Relaxed structures from a DFT study of the Al vacancy at the 1/2⟨110⟩ 60° dislocation in Al (Fm-3m)

They can include metastable forms and reference structures, such as a clean host or a free molecule. Learned potentials proposed many of the starting structures, and made any amorphous part.

The defect in the dipole's cell (Al629), relaxed in PBEsol with the first 423 atoms held:
629
Lattice="43.3893 0 -0.7098 1.2841 27.7781 0.7352 0 0 8.5178" pbc="T T T"
Al 42.283 10.453 -0.291
Al 39.009 12.646 -0.262
Al 27.617 3.15 -0.191
Al 22.583 3.271 -0.233
Al 24.313 5.518 -0.17
Al 40.767 8.048 -0.192
Al 37.442 10.248 -0.186
Al 36.067 0.99 -0.058
Al 32.639 3.179 -0.118
Al 37.671 3.33 -0.068
Al 29.294 5.449 -0.14
Al 34.268 5.519 -0.109
Al 39.254 5.678 -0.104
Al 26.018 7.792 -0.125
Al 30.944 7.769 -0.119
Al 21.109 7.94 -0.125
Al 35.867 7.873 -0.133
Al 41.154 1.187 -0.003
Al 42.734 3.523 -0.03
Al 2.209 8.272 0.344
Al 3.698 10.674 0.251
Al 0.896 5.864 0.652
Al 2.873 1.386 0.794
Al 4.491 3.717 0.83
Al 39.265 24.295 0.781
Al 44.328 24.488 0.819
Al 40.845 26.63 0.753
Al 41.233 19.77 0.943
Al 42.745 22.14 0.854
Al 8.019 1.49 0.991
Al 42.991 15.171 1.014
Al 39.718 17.365 1.043
Al 18.273 1.177 1.109
Al 13.153 1.408 1.09
Al 9.747 3.768 1.118
Al 6.125 5.994 1.135
Al 41.42 12.756 1.096
Al 38.171 14.949 1.142
Al 25.104 3.194 1.203
Al 20.053 3.373 1.179
Al 14.944 3.61 1.175
Al 21.814 5.596 1.242
Al 43.195 8.152 1.166
Al 39.868 10.345 1.187
Al 36.594 12.546 1.214
Al 33.527 0.907 1.316
Al 30.129 3.143 1.265
Al 35.153 3.246 1.332
Al 26.805 5.466 1.262
Al 31.78 5.468 1.298
Al 36.758 5.592 1.316
Al 16.768 5.804 1.251
Al 41.759 5.77 1.322
Al 11.492 6.012 1.274
Al 28.48 7.762 1.299
Al 33.406 7.808 1.298
Al 23.559 7.853 1.292
Al 18.676 8.045 1.302
Al 38.322 7.954 1.264
Al 13.914 8.303 1.338
Al 35.008 10.167 1.269
Al 38.609 1.086 1.392
Al 40.196 3.424 1.367
Al 9.278 8.399 1.398
Al 15.6 10.571 1.396
Al 17.28 12.84 1.433
Al 10.841 10.766 1.463
Al 12.485 13.056 1.479
Al 14.131 15.335 1.505
Al 9.285 15.421 1.545
Al 15.8 17.611 1.541
Al 2.543 26.828 1.519
Al 4.59 8.361 1.597
Al 6.091 10.733 1.584
Al 7.673 13.087 1.55
Al 4.438 15.35 1.617
Al 1.169 17.57 1.647
Al 6.042 17.709 1.586
Al 10.927 17.733 1.557
Al 2.744 19.945 1.594
Al 12.593 20.028 1.586
Al 7.667 20.05 1.58
Al 4.342 22.299 1.57
Al 14.298 22.302 1.631
Al 9.317 22.37 1.6
Al 5.97 24.639 1.578
Al 7.621 26.969 1.622
Al 2.851 12.971 1.67
Al 16.026 24.549 1.694
Al 10.992 24.67 1.651
Al 12.698 26.944 1.728
Al 1.298 10.569 1.763
Al 17.784 26.762 1.766
Al 1.9 3.621 2.147
Al 38.295 26.529 2.14
Al 0.314 1.288 2.159
Al 3.465 5.945 2.217
Al 41.802 24.394 2.223
Al 43.389 26.731 2.198
Al 5.437 1.463 2.298
Al 43.678 19.864 2.326
Al 40.24 22.048 2.268
Al 7.12 3.751 2.441
Al 43.83 12.869 2.449
Al 42.132 17.473 2.403
Al 38.805 19.665 2.425
Al 15.714 1.298 2.523
Al 10.59 1.477 2.476
Al 42.283 10.453 2.548
Al 40.58 15.061 2.495
Al 27.617 3.15 2.649
Al 22.583 3.271 2.606
Al 17.508 3.488 2.596
Al 12.357 3.721 2.583
Al 40.767 8.048 2.648
Al 39.009 12.646 2.577
Al 32.639 3.179 2.722
Al 29.294 5.449 2.7
Al 24.312 5.518 2.669
Al 34.268 5.519 2.73
Al 19.304 5.694 2.663
Al 39.254 5.678 2.736
Al 14.176 5.92 2.684
Al 8.78 6.023 2.666
Al 26.018 7.792 2.714
Al 30.943 7.769 2.72
Al 21.109 7.94 2.714
Al 35.867 7.873 2.706
Al 16.274 8.166 2.736
Al 37.442 10.248 2.653
Al 36.067 0.99 2.781
Al 41.154 1.187 2.837
Al 37.671 3.33 2.771
Al 42.734 3.523 2.809
Al 11.592 8.408 2.785
Al 17.988 10.436 2.791
Al 13.221 10.698 2.846
Al 6.946 8.365 2.88
Al 8.466 10.761 2.934
Al 14.886 12.964 2.875
Al 10.078 13.096 2.929
Al 11.711 15.399 2.942
Al 5.264 13.044 3.023
Al 6.861 15.402 2.995
Al 3.602 17.651 3.031
Al 8.484 17.739 2.988
Al 13.367 17.689 2.969
Al 5.204 20.01 3.003
Al 15.051 19.967 3.008
Al 10.131 20.057 3.002
Al 1.852 22.226 2.984
Al 6.83 22.35 3.002
Al 11.806 22.353 3.037
Al 3.457 24.572 2.968
Al 8.481 24.676 3.034
Al 5.082 26.911 2.983
Al 3.698 10.674 3.091
Al 2.017 15.271 3.087
Al 13.506 24.626 3.097
Al 10.161 26.978 3.105
Al 2.209 8.272 3.184
Al 15.237 26.868 3.173
Al 0.896 5.864 3.491
Al 2.873 1.386 3.633
Al 39.265 24.295 3.62
Al 40.845 26.63 3.592
Al 4.491 3.717 3.669
Al 42.745 22.14 3.694
Al 44.328 24.488 3.658
Al 8.019 1.49 3.83
Al 41.233 19.77 3.782
Al 18.273 1.177 3.948
Al 13.153 1.408 3.929
Al 41.42 12.756 3.935
Al 42.991 15.171 3.853
Al 39.718 17.365 3.882
Al 25.104 3.194 4.042
Al 20.053 3.373 4.018
Al 14.944 3.61 4.014
Al 9.747 3.768 3.958
Al 6.125 5.994 3.974
Al 43.195 8.152 4.005
Al 39.868 10.345 4.027
Al 38.171 14.949 3.981
Al 30.129 3.143 4.105
Al 26.805 5.466 4.102
Al 31.78 5.468 4.137
Al 21.814 5.596 4.082
Al 16.768 5.804 4.09
Al 11.492 6.012 4.114
Al 28.48 7.762 4.138
Al 33.406 7.808 4.137
Al 23.559 7.853 4.131
Al 18.676 8.045 4.142
Al 38.322 7.954 4.104
Al 35.008 10.167 4.108
Al 36.594 12.546 4.053
Al 33.527 0.907 4.155
Al 38.609 1.086 4.231
Al 35.153 3.246 4.171
Al 40.196 3.424 4.206
Al 36.758 5.592 4.155
Al 41.759 5.77 4.161
Al 13.914 8.303 4.177
Al 9.278 8.399 4.238
Al 15.6 10.571 4.235
Al 10.841 10.766 4.302
Al 17.28 12.84 4.272
Al 12.485 13.056 4.318
Al 14.131 15.335 4.344
Al 4.59 8.361 4.436
Al 6.091 10.733 4.423
Al 7.673 13.087 4.389
Al 9.285 15.421 4.384
Al 15.8 17.611 4.38
Al 6.042 17.709 4.425
Al 10.927 17.733 4.397
Al 2.744 19.945 4.433
Al 12.593 20.028 4.425
Al 7.667 20.05 4.419
Al 4.342 22.299 4.409
Al 9.317 22.37 4.44
Al 5.97 24.639 4.417
Al 2.543 26.828 4.358
Al 2.851 12.971 4.509
Al 4.438 15.35 4.456
Al 1.169 17.57 4.487
Al 14.298 22.302 4.47
Al 16.026 24.549 4.533
Al 10.992 24.67 4.49
Al 7.621 26.969 4.461
Al 1.298 10.569 4.602
Al 17.784 26.762 4.605
Al 12.698 26.944 4.567
Al 0.314 1.288 4.998
Al 1.9 3.621 4.986
Al 38.295 26.529 4.98
Al 43.389 26.731 5.037
Al 5.437 1.463 5.137
Al 3.465 5.945 5.056
Al 40.24 22.048 5.107
Al 41.802 24.394 5.062
Al 42.132 17.473 5.243
Al 43.678 19.864 5.165
Al 10.59 1.477 5.316
Al 7.12 3.751 5.281
Al 43.83 12.869 5.289
Al 40.58 15.061 5.334
Al 38.805 19.665 5.265
Al 15.714 1.298 5.362
Al 22.583 3.271 5.445
Al 17.508 3.488 5.436
Al 12.357 3.721 5.422
Al 42.283 10.453 5.387
Al 39.009 12.646 5.417
Al 27.617 3.15 5.488
Al 29.294 5.449 5.539
Al 24.312 5.518 5.508
Al 19.304 5.694 5.502
Al 14.176 5.92 5.523
Al 8.78 6.023 5.506
Al 35.867 7.873 5.545
Al 40.767 8.048 5.487
Al 37.442 10.248 5.493
Al 36.067 0.99 5.62
Al 32.639 3.179 5.561
Al 37.671 3.33 5.61
Al 42.734 3.523 5.648
Al 34.268 5.519 5.57
Al 39.254 5.678 5.575
Al 26.018 7.792 5.553
Al 30.944 7.769 5.56
Al 21.109 7.94 5.553
Al 16.274 8.166 5.576
Al 11.592 8.408 5.624
Al 17.988 10.436 5.63
Al 41.154 1.187 5.676
Al 6.946 8.365 5.72
Al 13.221 10.698 5.685
Al 14.886 12.964 5.714
Al 8.466 10.761 5.773
Al 10.078 13.096 5.768
Al 6.861 15.402 5.835
Al 11.711 15.399 5.781
Al 8.484 17.739 5.827
Al 13.367 17.689 5.809
Al 5.204 20.01 5.842
Al 15.051 19.967 5.847
Al 10.131 20.057 5.841
Al 1.852 22.226 5.823
Al 6.83 22.35 5.841
Al 3.457 24.572 5.807
Al 5.082 26.911 5.823
Al 3.698 10.674 5.93
Al 5.264 13.044 5.863
Al 2.017 15.271 5.926
Al 3.602 17.651 5.871
Al 11.806 22.353 5.877
Al 13.506 24.626 5.936
Al 8.481 24.676 5.873
Al 10.161 26.978 5.945
Al 2.209 8.272 6.023
Al 15.237 26.868 6.012
Al 0.896 5.864 6.33
Al 40.845 26.63 6.432
Al 2.873 1.386 6.472
Al 4.491 3.717 6.508
Al 42.745 22.14 6.533
Al 39.265 24.295 6.459
Al 44.328 24.488 6.497
Al 41.233 19.77 6.622
Al 8.019 1.49 6.669
Al 42.991 15.171 6.692
Al 39.718 17.365 6.722
Al 18.273 1.177 6.787
Al 13.153 1.408 6.769
Al 9.747 3.768 6.797
Al 6.125 5.994 6.814
Al 43.195 8.152 6.845
Al 41.42 12.756 6.775
Al 38.171 14.949 6.82
Al 30.129 3.143 6.944
Al 25.104 3.194 6.882
Al 20.053 3.373 6.858
Al 14.944 3.61 6.853
Al 26.805 5.466 6.941
Al 21.814 5.596 6.921
Al 16.768 5.804 6.929
Al 38.322 7.954 6.943
Al 35.008 10.167 6.948
Al 39.868 10.345 6.866
Al 36.594 12.546 6.893
Al 33.527 0.907 6.995
Al 35.153 3.246 7.01
Al 40.196 3.424 7.046
Al 31.78 5.468 6.976
Al 36.758 5.592 6.995
Al 41.759 5.77 7
Al 11.493 6.012 6.953
Al 28.48 7.762 6.977
Al 33.406 7.808 6.976
Al 23.559 7.853 6.971
Al 18.676 8.045 6.981
Al 13.914 8.303 7.016
Al 38.609 1.086 7.071
Al 9.278 8.399 7.077
Al 15.6 10.571 7.074
Al 10.841 10.766 7.142
Al 17.28 12.84 7.112
Al 7.673 13.087 7.228
Al 12.485 13.056 7.157
Al 14.131 15.335 7.183
Al 9.285 15.421 7.223
Al 15.8 17.611 7.219
Al 10.927 17.733 7.236
Al 4.342 22.299 7.248
Al 2.543 26.828 7.197
Al 4.59 8.361 7.275
Al 6.091 10.733 7.262
Al 2.851 12.971 7.348
Al 4.438 15.35 7.295
Al 1.169 17.57 7.326
Al 6.042 17.709 7.265
Al 2.744 19.945 7.273
Al 12.593 20.028 7.264
Al 7.667 20.05 7.258
Al 14.298 22.302 7.31
Al 9.317 22.37 7.279
Al 5.97 24.639 7.256
Al 10.992 24.67 7.33
Al 7.621 26.969 7.301
Al 1.298 10.569 7.442
Al 16.026 24.549 7.372
Al 17.784 26.762 7.445
Al 12.698 26.944 7.406
Al 0.314 1.288 7.838
Al 1.9 3.621 7.826
Al 38.295 26.529 7.819
Al 3.465 5.945 7.895
Al 40.24 22.048 7.947
Al 41.802 24.394 7.901
Al 43.389 26.731 7.876
Al 5.437 1.463 7.977
Al 43.678 19.864 8.005
Al 7.12 3.751 8.12
Al 43.83 12.869 8.128
Al 42.132 17.473 8.082
Al 38.805 19.665 8.104
Al 15.714 1.298 8.202
Al 10.59 1.477 8.155
Al 40.58 15.061 8.174
Al 17.508 3.488 8.275
Al 12.357 3.721 8.262
Al 19.304 5.694 8.341
Al 8.78 6.023 8.345
Al 14.176 5.92 8.362
Al 16.274 8.166 8.415
Al 11.592 8.408 8.464
Al 17.988 10.436 8.47
Al 13.221 10.698 8.524
Al 6.946 8.365 8.559
Al 8.466 10.761 8.613
Al 14.886 12.964 8.553
Al 10.078 13.096 8.607
Al 11.711 15.399 8.621
Al 13.367 17.689 8.648
Al 3.457 24.572 8.647
Al 5.264 13.044 8.702
Al 6.861 15.402 8.674
Al 3.602 17.651 8.71
Al 8.484 17.739 8.667
Al 5.204 20.01 8.681
Al 15.051 19.967 8.687
Al 10.131 20.057 8.68
Al 1.852 22.226 8.663
Al 6.83 22.35 8.681
Al 11.806 22.353 8.716
Al 8.481 24.676 8.713
Al 5.082 26.911 8.662
Al 2.017 15.271 8.766
Al 13.506 24.626 8.776
Al 10.161 26.978 8.784
Al 15.237 26.868 8.852
Al 25.912 0.873 -0.263
Al 20.829 1.056 -0.304
Al 30.984 0.846 -0.16
Al 34.175 12.47 -0.156
Al 27.685 10.086 -0.098
Al 32.569 10.111 -0.126
Al 22.81 10.212 -0.08
Al 29.326 12.401 -0.087
Al 30.94 14.737 -0.094
Al 24.481 12.491 -0.047
Al 26.13 14.774 -0.023
Al 27.103 21.714 0.184
Al 32.481 21.825 0.342
Al 28.844 24.03 0.342
Al 23.671 24.208 0.29
Al 25.464 26.399 0.378
Al 30.58 26.319 0.474
Al 34.121 24.099 0.644
Al 35.735 26.431 0.668
Al 37.714 21.953 0.816
Al 23.378 0.944 1.133
Al 36.389 19.55 1.112
Al 28.445 0.838 1.196
Al 34.905 17.149 1.206
Al 25.243 10.134 1.329
Al 30.128 10.081 1.311
Al 31.749 12.421 1.302
Al 33.346 14.78 1.274
Al 30.133 17.067 1.349
Al 20.391 10.315 1.353
Al 26.901 12.423 1.353
Al 22.072 12.589 1.391
Al 28.531 14.734 1.355
Al 23.729 14.86 1.424
Al 31.616 19.452 1.394
Al 18.945 15.119 1.467
Al 25.395 17.121 1.451
Al 20.637 17.396 1.51
Al 27.024 19.377 1.542
Al 22.385 19.661 1.546
Al 17.512 19.881 1.588
Al 29.836 21.796 1.641
Al 24.424 21.89 1.621
Al 19.308 22.125 1.639
Al 26.26 24.068 1.725
Al 21.105 24.332 1.708
Al 28.015 26.332 1.826
Al 22.902 26.519 1.781
Al 31.495 24.066 1.869
Al 33.173 26.355 2.009
Al 35.145 21.87 2.106
Al 36.709 24.196 2.158
Al 20.83 1.057 2.536
Al 37.308 17.253 2.536
Al 25.912 0.87 2.575
Al 35.759 14.851 2.629
Al 30.987 0.849 2.68
Al 27.684 10.087 2.741
Al 32.569 10.11 2.713
Al 34.173 12.472 2.681
Al 30.933 14.738 2.745
Al 32.506 17.093 2.71
Al 33.989 19.46 2.694
Al 22.811 10.211 2.76
Al 29.324 12.402 2.75
Al 24.479 12.484 2.793
Al 19.674 12.713 2.831
Al 26.127 14.759 2.817
Al 27.775 17.029 2.832
Al 21.335 14.988 2.867
Al 16.545 15.237 2.908
Al 23.02 17.258 2.908
Al 18.227 17.512 2.949
Al 29.336 19.417 2.903
Al 24.708 19.516 2.969
Al 19.964 19.778 3
Al 27.136 21.794 3.045
Al 21.841 22.011 3.054
Al 16.798 22.223 3.059
Al 23.674 24.203 3.129
Al 18.559 24.447 3.123
Al 32.476 21.818 3.185
Al 28.87 24.047 3.182
Al 25.467 26.388 3.224
Al 20.34 26.644 3.193
Al 30.588 26.325 3.314
Al 34.113 24.097 3.484
Al 35.734 26.43 3.509
Al 37.713 21.953 3.655
Al 36.387 19.55 3.949
Al 28.446 0.836 4.037
Al 23.377 0.945 3.97
Al 34.904 17.151 4.046
Al 30.127 10.081 4.15
Al 31.749 12.421 4.142
Al 33.345 14.779 4.113
Al 25.244 10.132 4.171
Al 20.39 10.316 4.192
Al 26.901 12.419 4.195
Al 22.072 12.59 4.232
Al 28.534 14.721 4.212
Al 30.139 17.057 4.207
Al 23.727 14.86 4.263
Al 18.946 15.118 4.309
Al 25.394 17.12 4.296
Al 27.029 19.37 4.331
Al 31.626 19.454 4.281
Al 20.638 17.397 4.352
Al 22.391 19.666 4.431
Al 17.512 19.882 4.425
Al 29.826 21.789 4.48
Al 24.421 21.89 4.463
Al 19.309 22.126 4.48
Al 21.105 24.333 4.545
Al 26.274 24.04 4.588
Al 22.901 26.519 4.62
Al 31.484 24.063 4.711
Al 28.015 26.328 4.668
Al 33.168 26.353 4.849
Al 35.143 21.872 4.944
Al 36.709 24.197 4.997
Al 25.912 0.872 5.415
Al 20.829 1.057 5.374
Al 37.309 17.252 5.375
Al 30.984 0.846 5.518
Al 34.175 12.47 5.521
Al 35.76 14.85 5.468
Al 34.001 19.458 5.539
Al 27.684 10.085 5.58
Al 32.57 10.111 5.553
Al 22.812 10.21 5.598
Al 29.326 12.398 5.593
Al 24.481 12.488 5.635
Al 30.94 14.733 5.589
Al 32.512 17.088 5.554
Al 19.673 12.713 5.671
Al 26.129 14.763 5.659
Al 21.341 14.993 5.708
Al 16.544 15.236 5.746
Al 27.761 17.069 5.686
Al 23.031 17.269 5.748
Al 18.224 17.511 5.787
Al 29.227 19.445 5.786
Al 19.956 19.781 5.84
Al 24.834 19.545 5.858
Al 27.091 21.635 5.924
Al 21.843 22.023 5.896
Al 16.797 22.223 5.898
Al 32.479 21.824 6.025
Al 28.83 24.019 6.017
Al 23.675 24.207 5.967
Al 18.558 24.449 5.961
Al 20.339 26.644 6.032
Al 25.466 26.395 6.058
Al 30.576 26.315 6.152
Al 34.122 24.099 6.323
Al 35.735 26.432 6.349
Al 37.715 21.953 6.494
Al 23.377 0.947 6.81
Al 36.393 19.549 6.789
Al 28.446 0.837 6.876
Al 34.909 17.147 6.885
Al 25.243 10.132 7.008
Al 30.127 10.08 6.99
Al 20.391 10.318 7.032
Al 26.901 12.418 7.034
Al 31.752 12.418 6.982
Al 28.536 14.73 7.049
Al 33.347 14.778 6.953
Al 30.127 17.077 7.037
Al 22.074 12.596 7.071
Al 23.739 14.878 7.103
Al 18.945 15.117 7.147
Al 25.419 17.173 7.131
Al 31.617 19.461 7.099
Al 20.632 17.392 7.189
Al 22.382 19.666 7.244
Al 17.51 19.881 7.266
Al 29.799 21.795 7.317
Al 24.436 21.904 7.307
Al 19.306 22.128 7.319
Al 26.268 24.066 7.41
Al 21.107 24.334 7.385
Al 31.487 24.063 7.549
Al 28.018 26.335 7.506
Al 22.899 26.522 7.459
Al 33.167 26.351 7.687
Al 35.149 21.87 7.784
Al 36.712 24.197 7.837
Al 37.31 17.251 8.215
Al 35.761 14.85 8.308
Al 32.509 17.089 8.387
Al 33.998 19.457 8.37
Al 19.673 12.713 8.51
Al 21.34 14.991 8.543
Al 27.754 17.111 8.483
Al 29.211 19.452 8.544
Al 16.544 15.237 8.586
Al 23.026 17.265 8.583
Al 18.226 17.511 8.627
Al 24.811 19.526 8.599
Al 19.956 19.78 8.676
Al 21.841 22.02 8.732
Al 16.798 22.223 8.737
Al 18.558 24.448 8.801
Al 20.338 26.644 8.872
